Relaxed point defects in LaAcAl6 (P-6m2)

Each is one defect in a periodic cell, named by the atoms that it adds and removes. Nearby atoms may have rearranged, and its site needn't be the most stable one. Unless it was free, the lattice is the bulk crystal's, which may come from another functional.

One interstitial H atom (Ac2Al12HLa2), relaxed in r2SCAN with the lattice free:
17
Lattice="3.4223 5.8613 0 3.4223 -5.8613 0 0 0 -9.3383" pbc="T T T"
La 3.389 -5.793 -9.254
Al 3.389 0.425 -9.29
Al 2.056 2.753 -9.307
Al 4.723 2.753 -9.307
H 3.389 -4.725 -6.967
Ac 3.389 -1.969 -6.967
Al 2.031 1.189 -6.967
Al 4.748 1.189 -6.967
Al 3.389 3.539 -6.967
La 3.389 -5.793 -4.68
Al 3.389 0.425 -4.643
Al 2.056 2.753 -4.627
Al 4.723 2.753 -4.627
Ac 3.389 -1.956 -2.298
Al 2.024 1.189 -2.298
Al 4.754 1.189 -2.298
Al 3.389 3.559 -2.298
